Relaxed point defects in SrAl2Te4 (I422)

Each is one defect in a periodic cell, named by the atoms that it adds and removes. Nearby atoms may have rearranged, and its site needn't be the most stable one. Unless it was free, the lattice is the bulk crystal's, which may come from another functional.

Sr in place of one Te atom (Al16Sr9Te31, charge +2), relaxed in r2SCAN+rVV10:
56
Lattice="0 0 13.3763 8.3117 -8.3117 6.6882 8.3117 8.3117 6.6882" pbc="T T T"
Sr 4.145 -4.137 3.383
Sr 4.377 4.006 3.744
Te 2.709 -1.453 5.015
Te 5.514 1.371 4.999
Al 4.137 -0.063 6.729
Al 8.161 -4.227 6.953
Te 6.629 -5.845 8.347
Te 5.727 -1.387 8.345
Te 6.892 2.733 8.315
Te 2.724 1.402 8.378
Te 9.78 5.602 8.393
Sr 10.307 -1.975 8.45
Al 8.254 -4.362 9.748
Sr 4.173 -4.098 9.986
Al 4.221 0.003 10.037
Sr 4.131 4.1 10.016
Al 8.308 4.15 10.029
Te 7.004 -2.751 11.509
Te 9.727 -5.626 11.588
Te 11.032 -1.514 11.675
Te 2.759 -1.412 11.695
Te 13.898 1.43 11.701
Te 5.632 1.463 11.698
Te 9.738 2.701 11.706
Te 6.851 5.578 11.7
Al 8.305 -4.191 13.308
Sr 8.32 8.295 13.329
Sr 0.058 0 13.404
Sr 8.265 -0.018 13.397
Al 12.451 0.006 13.392
Al 4.167 0.051 13.355
Al 8.304 4.154 13.373
Te 6.855 -5.609 15.036
Te 9.701 -2.771 15.039
Te 13.832 -1.498 15.038
Te 5.567 -1.44 15.019
Te 2.762 1.546 15.035
Te 9.755 5.63 15.005
Te 10.964 1.372 15.071
Te 6.892 2.735 15.087
Al 4.085 -0.03 16.66
Al 12.439 -0.037 16.723
Al 8.351 4.21 16.695
Al 8.281 -4.174 16.766
Te 13.88 1.418 18.39
Te 9.828 2.823 18.374
Te 6.954 5.662 18.402
Te 9.711 -5.507 18.542
Te 6.864 -2.753 18.498
Te 10.926 -1.457 18.456
Sr 8.156 0.244 19.575
Al 12.435 0.06 20.026
Al 8.355 4.201 20.083
Te 13.703 -1.597 21.701
Te 10.889 1.312 21.77
Al 12.529 -0.001 23.446

Sr in place of one Te atom (Al16Sr9Te31, charge +4), relaxed in r2SCAN+rVV10:
56
Lattice="0 0 13.3763 8.3117 -8.3117 6.6882 8.3117 8.3117 6.6882" pbc="T T T"
Te 5.557 1.459 4.935
Te 2.781 -1.481 5.029
Al 7.6 -4.801 6.127
Sr 0.104 -0.055 6.737
Al 4.22 -0.005 6.66
Te 6.76 -5.782 8.332
Te 5.783 -1.442 8.276
Te 6.964 2.672 8.292
Te 9.819 5.568 8.344
Te 2.822 1.396 8.383
Sr 4.126 -4.089 9.931
Al 4.253 -0.055 10.007
Sr 8.308 0.079 10.036
Sr 4.277 4.107 9.987
Al 8.354 4.173 10.006
Al 7.718 -5.051 10.587
Te 6.985 -2.78 11.638
Te 11.033 -1.408 11.62
Te 2.798 -1.477 11.653
Te 5.697 1.377 11.723
Te 13.96 1.444 11.686
Te 9.76 2.668 11.69
Te 6.907 5.593 11.663
Te 9.866 -5.696 11.771
Al 8.309 4.15 13.341
Al 8.436 -4.164 13.409
Al 4.17 -0.043 13.362
Al 12.49 0.005 13.363
Sr 8.32 0.017 13.977
Te 6.912 -5.612 14.98
Te 9.885 -2.755 15.047
Te 5.56 -1.5 15.021
Te 13.922 -1.492 14.965
Te 11.093 1.445 15.047
Te 2.738 1.459 14.993
Te 9.799 5.579 14.973
Te 6.865 2.775 15.052
Al 8.38 -4.202 16.625
Al 4.112 -0.03 16.669
Al 12.556 -0.032 16.652
Al 8.36 4.206 16.681
Sr 4.246 4.126 16.77
Te 6.82 -2.744 18.235
Te 13.947 1.468 18.348
Te 9.868 2.789 18.31
Te 9.755 -5.615 18.395
Te 11.156 -1.487 18.372
Te 6.916 5.566 18.398
Sr 8.336 0.083 19.329
Al 8.419 4.148 20.024
Sr 8.413 8.169 20.037
Al 12.545 -0.08 20.063
Te 13.961 -1.481 21.733
Te 10.999 1.34 21.651
Al 12.535 -0.002 23.333
Sr 12.446 4.136 23.313

Sr in place of one Te atom (Al16Sr9Te31, charge +3, atomic moments summing to 0.4 μB), relaxed in r2SCAN+rVV10:
56
Lattice="0 0 13.3763 8.3117 -8.3117 6.6882 8.3117 8.3117 6.6882" pbc="T T T"
Sr 4.226 4.126 3.428
Te 5.57 1.447 4.936
Te 2.782 -1.487 5.028
Sr 0.072 -0.043 6.73
Al 4.221 -0.01 6.658
Te 6.809 -5.731 8.322
Te 5.782 -1.44 8.278
Te 6.953 2.681 8.298
Te 9.825 5.564 8.335
Te 2.825 1.395 8.372
Sr 4.198 -4.11 9.969
Al 4.253 -0.048 10.004
Sr 4.276 4.121 9.969
Al 8.358 4.175 10.002
Sr 8.306 0.071 10.054
Al 7.652 -5.043 10.636
Te 13.969 1.424 11.603
Te 7.026 -2.687 11.674
Te 2.801 -1.475 11.652
Te 11.009 -1.416 11.67
Te 5.683 1.397 11.717
Te 9.761 2.678 11.697
Te 6.91 5.593 11.659
Te 9.868 -5.672 11.761
Sr 0.088 -0.089 13.335
Al 12.516 0.035 13.341
Al 8.458 -4.129 13.392
Al 4.173 -0.037 13.361
Al 8.309 4.157 13.35
Sr 8.337 0.012 13.97
Te 6.942 -5.582 14.976
Te 9.913 -2.739 15.033
Te 5.56 -1.495 15.021
Te 13.939 -1.456 14.973
Te 2.74 1.458 14.996
Te 11.121 1.463 15.046
Te 9.802 5.582 14.984
Te 6.864 2.773 15.055
Al 8.42 -4.182 16.623
Al 4.113 -0.034 16.67
Al 12.569 -0.01 16.686
Al 8.354 4.209 16.683
Te 6.843 -2.741 18.222
Te 11.108 -1.527 18.311
Te 9.861 2.781 18.3
Te 9.815 -5.59 18.373
Te 6.916 5.566 18.412
Te 13.913 1.459 18.452
Al 7.585 -4.861 19.443
Sr 8.351 0.055 19.354
Al 8.421 4.139 20.024
Al 12.478 -0.161 20.061
Te 10.907 1.273 21.642
Te 13.909 -1.57 21.724
Al 12.49 -0.055 23.313
Sr 12.461 4.109 23.308

Al in place of one Te atom (Al17Sr8Te31, charge +1), relaxed in r2SCAN+rVV10:
56
Lattice="0 0 13.3763 8.3117 -8.3117 6.6882 8.3117 8.3117 6.6882" pbc="T T T"
Al 4.106 0.015 3.324
Sr 4.205 4.126 3.56
Te 2.745 -1.44 5.045
Te 5.567 1.447 4.997
Al 4.21 -0.025 6.712
Te 7.085 -5.304 8.349
Te 6.891 2.719 8.322
Te 5.766 -1.411 8.374
Te 2.778 1.372 8.413
Te 9.747 5.619 8.366
Al 9.178 -2.615 8.488
Sr 4.219 -4.137 10.045
Sr 12.363 4.092 9.953
Sr 4.198 4.161 9.968
Al 8.306 4.151 10.017
Al 12.445 -0.11 10.057
Al 4.277 0.007 10.066
Al 8.434 -4.182 10.338
Te 2.756 -1.387 11.695
Te 13.864 1.419 11.667
Te 5.636 1.496 11.724
Te 9.731 2.699 11.692
Te 6.881 5.583 11.707
Te 6.846 -2.747 11.849
Te 11.014 -1.5 11.765
Te 9.806 -5.697 11.875
Sr 8.303 0.018 13.434
Al 12.47 0 13.384
Al 4.137 0.101 13.369
Al 8.322 4.147 13.38
Sr 8.287 8.228 13.432
Al 8.301 -4.212 13.463
Te 5.518 -1.404 15.005
Te 13.963 -1.373 15.049
Te 9.79 5.585 15.033
Te 6.844 -5.672 15.081
Te 9.743 -2.726 15.051
Te 2.706 1.543 15.07
Te 11.069 1.471 15.051
Te 6.89 2.736 15.084
Al 8.269 -4.154 16.674
Al 12.474 0.008 16.719
Al 8.344 4.186 16.72
Te 6.695 -2.656 18.166
Te 11.012 -1.485 18.33
Te 9.76 -5.466 18.391
Te 13.867 1.415 18.447
Te 9.808 2.781 18.392
Te 6.924 5.643 18.394
Sr 8.267 0.052 19.662
Al 8.254 -3.858 19.804
Sr 8.337 -8.215 20.045
Al 12.387 -0.069 20.05
Al 8.329 4.181 20.066
Te 13.778 -1.572 21.705
Te 10.816 1.15 21.774

Al in place of one Te atom (Al17Sr8Te31, charge +3), relaxed in r2SCAN+rVV10:
56
Lattice="0 0 13.3763 8.3117 -8.3117 6.6882 8.3117 8.3117 6.6882" pbc="T T T"
Te 2.777 -1.414 5.007
Te 5.619 1.502 4.97
Al 4.149 0.115 6.599
Sr 0.061 -0.058 6.826
Te 6.759 -5.499 8.209
Te 5.575 -1.412 8.342
Te 6.941 2.728 8.335
Te 2.805 1.414 8.44
Te 9.794 5.641 8.35
Al 7.889 -2.72 8.965
Sr 4.31 4.188 10.009
Al 8.356 4.197 10.01
Al 4.224 0.026 10.143
Al 7.525 -5.425 10.682
Te 6.979 -2.888 11.524
Te 11.01 -1.468 11.635
Te 13.94 1.44 11.621
Te 9.83 -5.762 11.735
Te 2.784 -1.421 11.747
Te 5.712 1.44 11.723
Te 9.784 2.75 11.675
Te 6.93 5.66 11.683
Sr 0.072 0.023 13.293
Al 12.489 0.002 13.288
Al 8.343 4.186 13.337
Al 8.557 -4.191 13.416
Al 4.21 0.065 13.393
Sr 8.376 0.095 13.462
Te 6.962 -5.521 15.017
Te 9.863 -2.67 15.038
Te 5.647 -1.406 15.02
Te 13.964 -1.361 14.996
Te 2.75 1.515 15.048
Te 11.064 1.471 14.971
Te 6.908 2.77 15.035
Te 9.769 5.631 15.023
Al 12.464 0.02 16.613
Sr 12.297 4.208 16.644
Sr 4.155 -4.142 16.68
Al 8.388 -4.08 16.727
Al 4.188 0.02 16.678
Al 8.326 4.211 16.704
Sr 4.276 4.16 16.783
Te 6.893 -2.642 18.368
Te 11.093 -1.398 18.37
Te 13.793 1.523 18.383
Te 9.787 2.784 18.357
Te 6.918 5.641 18.398
Te 9.853 -5.406 18.5
Sr 8.34 0.149 19.8
Al 8.385 -3.941 20.072
Al 8.359 4.204 20.066
Al 12.45 -0.093 20.161
Te 13.925 -1.491 21.742
Te 11 1.38 21.722
Al 12.48 -0.016 23.388

Al in place of one Te atom (Al17Sr8Te31, charge -1), relaxed in r2SCAN+rVV10:
56
Lattice="0 0 13.3763 8.3117 -8.3117 6.6882 8.3117 8.3117 6.6882" pbc="T T T"
Te 2.709 -1.448 5.013
Te 5.58 1.424 5.01
Sr 8.279 -8.201 6.667
Al 4.127 0.007 6.692
Al 8.307 4.157 6.685
Al 8.139 -3.81 6.927
Al 9.948 -2.522 8.349
Te 5.603 -1.43 8.328
Te 6.864 2.713 8.343
Te 6.809 -5.659 8.361
Te 2.709 1.412 8.423
Te 9.722 5.607 8.358
Al 8.655 -4.322 9.785
Sr 4.264 -4.184 10.047
Al 4.186 -0.018 10.042
Al 12.416 -0.049 10.004
Al 8.289 4.152 10.02
Sr 12.414 -4.154 10.151
Te 7.112 -2.744 11.492
Te 11.017 -1.459 11.716
Te 2.722 -1.43 11.701
Te 5.601 1.447 11.697
Te 13.862 1.414 11.661
Te 9.723 2.707 11.687
Te 6.861 5.573 11.712
Te 9.768 -5.752 11.771
Al 8.343 -4.183 13.311
Al 4.137 0.034 13.356
Sr 8.306 -0.043 13.357
Al 12.455 0.004 13.381
Al 8.302 4.135 13.38
Sr 8.289 8.288 13.406
Te 6.896 -5.57 15.046
Te 9.731 -2.735 15.042
Te 5.563 -1.448 14.976
Te 13.908 -1.447 15.032
Te 9.761 5.566 15.038
Te 2.723 1.448 15.069
Te 11.019 1.443 15.054
Te 6.866 2.711 15.061
Sr 12.421 -4.159 16.731
Al 4.159 -0.028 16.707
Al 12.468 -0.01 16.706
Al 8.311 4.155 16.716
Al 8.285 -4.122 16.778
Te 6.712 -2.7 18.316
Te 11.009 -1.447 18.374
Te 13.878 1.397 18.424
Te 9.758 2.735 18.386
Te 6.888 5.605 18.391
Te 9.72 -5.353 18.599
Sr 8.312 -0.053 19.934
Al 12.419 -0.049 20.085
Te 13.897 -1.468 21.734
Te 10.997 1.429 21.731
Sr 12.439 4.133 23.369

Al in place of one Te atom (Al17Sr8Te31, charge -3), relaxed in r2SCAN+rVV10:
56
Lattice="0 0 13.3763 8.3117 -8.3117 6.6882 8.3117 8.3117 6.6882" pbc="T T T"
Al 4.147 -0.015 3.342
Te 2.698 -1.448 5.023
Te 5.565 1.434 5.016
Sr 8.24 -8.153 6.693
Sr 8.315 -0.124 6.739
Al 4.127 0.01 6.698
Al 8.29 4.155 6.688
Al 8.604 -3.819 6.956
Te 6.948 -5.503 8.363
Al 10.069 -2.34 8.384
Te 5.542 -1.429 8.374
Te 2.68 1.443 8.371
Te 6.844 2.72 8.361
Te 9.71 5.604 8.363
Al 8.625 -3.869 9.777
Sr 4.299 -4.205 10.03
Sr 12.313 -4.125 9.961
Al 12.328 -0.096 9.955
Al 4.098 -0.007 10.039
Al 8.285 4.153 10.029
Te 9.691 -5.633 11.692
Te 6.885 -2.705 11.722
Te 2.678 -1.461 11.709
Te 10.941 -1.461 11.697
Te 5.563 1.42 11.707
Te 13.81 1.37 11.659
Te 9.716 2.708 11.698
Te 6.856 5.575 11.716
Al 8.303 -4.167 13.33
Sr 8.307 -8.252 13.351
Sr 8.273 -0.064 13.364
Al 4.133 -0.041 13.376
Al 12.397 -0.027 13.376
Al 8.294 4.139 13.385
Te 5.578 -1.464 15.044
Te 13.889 -1.447 15.03
Te 2.706 1.398 15.043
Te 9.748 5.564 15.045
Te 6.879 -5.578 15.055
Te 9.723 -2.73 15.054
Te 11.005 1.436 15.079
Te 6.859 2.706 15.059
Sr 12.391 -4.176 16.745
Al 12.423 -0.06 16.735
Al 8.297 4.152 16.728
Sr 4.204 -4.156 16.755
Al 8.286 -4.15 16.778
Te 9.748 -5.567 18.385
Te 6.82 -2.767 18.416
Te 11.008 -1.511 18.441
Te 13.849 1.37 18.419
Te 9.731 2.717 18.396
Te 6.857 5.589 18.398
Al 12.401 -0.083 20.13
Te 11.061 1.545 21.718
Te 13.997 -1.398 21.751

Al in place of one Te atom (Al17Sr8Te31, charge +2, atomic moments summing to 0.4 μB), relaxed in r2SCAN+rVV10:
56
Lattice="0 0 13.3763 8.3117 -8.3117 6.6882 8.3117 8.3117 6.6882" pbc="T T T"
Sr 4.237 4.151 3.427
Te 2.796 -1.432 5.031
Te 5.619 1.479 4.981
Al 4.233 0.026 6.657
Sr 0.071 -0.055 6.794
Te 6.84 -5.394 8.185
Te 6.933 2.729 8.332
Te 9.777 5.647 8.347
Te 5.717 -1.432 8.388
Te 2.827 1.395 8.403
Al 8.316 -2.823 9.092
Sr 4.265 4.167 10.003
Al 8.346 4.191 10.007
Al 4.264 0.011 10.095
Al 7.567 -5.201 10.639
Te 10.973 -1.467 11.618
Te 13.903 1.434 11.647
Te 6.815 -2.858 11.722
Te 2.752 -1.386 11.704
Te 5.683 1.457 11.724
Te 9.77 2.736 11.672
Te 6.92 5.643 11.683
Te 9.797 -5.712 11.786
Al 12.454 -0.015 13.293
Al 8.334 4.173 13.34
Al 8.424 -4.172 13.442
Al 4.169 0.076 13.376
Sr 8.342 0.061 13.439
Te 9.823 -2.685 15.032
Te 5.598 -1.403 15
Te 13.942 -1.393 14.977
Te 11.05 1.461 14.984
Te 6.899 2.76 15.042
Te 9.772 5.614 15.021
Te 6.935 -5.596 15.059
Te 2.727 1.517 15.063
Al 12.473 0.007 16.611
Sr 12.343 4.206 16.647
Al 8.353 -4.103 16.71
Al 4.173 0.02 16.691
Al 8.332 4.193 16.706
Te 6.839 -2.631 18.273
Te 13.887 1.469 18.329
Te 9.832 -5.42 18.447
Te 11.096 -1.397 18.379
Te 9.788 2.769 18.367
Te 6.918 5.636 18.386
Sr 8.331 0.085 19.837
Sr 8.359 -8.245 19.996
Al 8.46 -3.78 19.981
Al 12.472 -0.031 20.123
Al 8.354 4.2 20.061
Te 13.901 -1.482 21.724
Te 10.997 1.391 21.717
Sr 12.457 4.162 23.35
Al 12.467 -0.019 23.383

Al in place of one Te atom (Al17Sr8Te31, charge -2, atomic moments summing to 0.2 μB), loosely relaxed in r2SCAN+rVV10:
56
Lattice="0 0 13.3763 8.3117 -8.3117 6.6882 8.3117 8.3117 6.6882" pbc="T T T"
Sr 4.163 -4.164 3.349
Al 4.147 -0.014 3.342
Te 2.7 -1.445 5.021
Te 5.572 1.43 5.019
Sr 8.255 -8.174 6.69
Al 4.126 0.009 6.698
Al 8.292 4.153 6.691
Al 8.409 -3.827 6.907
Te 6.899 -5.559 8.368
Al 10.017 -2.43 8.368
Te 5.572 -1.431 8.355
Te 2.695 1.425 8.401
Te 6.852 2.714 8.363
Te 9.71 5.61 8.359
Al 8.623 -4.045 9.825
Sr 4.279 -4.196 10.037
Al 12.371 -0.056 9.985
Al 4.143 -0.015 10.045
Al 8.287 4.156 10.028
Sr 12.355 -4.126 10.051
Te 6.965 -2.722 11.65
Te 9.722 -5.679 11.741
Te 10.974 -1.453 11.7
Te 2.695 -1.442 11.711
Te 5.577 1.436 11.707
Te 13.836 1.399 11.672
Te 9.715 2.709 11.697
Te 6.852 5.577 11.715
Al 8.313 -4.175 13.338
Sr 8.294 -8.29 13.38
Sr 8.286 -0.051 13.364
Al 4.127 0.003 13.372
Al 12.421 -0.009 13.381
Al 8.293 4.141 13.385
Te 5.563 -1.446 15.018
Te 13.897 -1.441 15.034
Te 9.744 5.571 15.049
Te 6.877 -5.58 15.056
Te 9.724 -2.727 15.053
Te 2.704 1.428 15.061
Te 11.009 1.444 15.068
Te 6.858 2.71 15.058
Sr 12.402 -4.165 16.743
Al 12.441 -0.032 16.722
Al 8.296 4.153 16.726
Al 8.278 -4.139 16.77
Te 6.772 -2.73 18.366
Te 11.009 -1.477 18.413
Te 13.864 1.383 18.417
Te 9.737 2.725 18.393
Te 6.867 5.598 18.4
Te 9.73 -5.488 18.458
Sr 8.33 -0.094 20.051
Al 12.41 -0.064 20.111
Te 11.035 1.502 21.723
Te 13.951 -1.417 21.753

Al in place of one Sr atom (Al17Sr7Te32, charge +1), relaxed in r2SCAN+rVV10:
56
Lattice="0 0 13.3763 8.3117 -8.3117 6.6882 8.3117 8.3117 6.6882" pbc="T T T"
Sr 4.223 -4.183 3.416
Te 5.586 1.371 4.918
Te 2.708 -1.506 5.013
Al 4.187 -0.054 6.643
Al 8.102 4.259 6.589
Sr 0.01 0.001 6.828
Te 7.081 -5.795 8.297
Te 9.83 -2.768 8.311
Te 5.632 -1.499 8.306
Te 2.786 1.4 8.311
Te 6.798 2.763 8.315
Te 9.534 5.798 8.297
Al 8.415 -4.179 10.007
Al 4.16 -0.09 9.997
Al 8.209 4.184 10.005
Sr 12.49 -4.116 10.079
Sr 4.141 4.125 10.083
Te 6.934 -2.75 11.625
Te 2.62 -1.496 11.578
Te 14.009 1.488 11.581
Te 9.69 2.745 11.612
Te 9.808 -5.625 11.688
Te 11.086 -1.351 11.723
Te 5.525 1.36 11.734
Te 6.823 5.63 11.696
Al 8.371 -4.149 13.336
Al 4.052 -0.193 13.28
Sr 8.307 0.003 13.344
Al 12.551 0.197 13.274
Al 8.264 4.148 13.332
Te 6.927 -5.55 15.01
Te 9.818 -2.695 14.989
Te 5.551 -1.521 14.984
Te 14.082 -1.227 14.991
Te 2.524 1.227 15.011
Te 11.062 1.524 14.992
Te 6.813 2.703 14.995
Te 9.71 5.55 15.005
Al 16.617 0.001 15.073
Al 8.418 -4.163 16.688
Al 4.147 -0.122 16.697
Al 12.468 0.109 16.692
Al 8.213 4.174 16.687
Sr 12.415 4.185 16.787
Te 9.829 -5.696 18.264
Te 11.037 -1.369 18.309
Te 6.792 5.689 18.273
Te 6.971 -2.79 18.425
Te 13.925 1.498 18.369
Te 9.655 2.794 18.414
Al 8.524 -4.264 19.963
Sr 8.32 0.006 20.044
Al 12.447 0.065 20.016
Te 13.848 -1.397 21.669
Te 11.012 1.509 21.693
Al 12.477 0.085 23.369
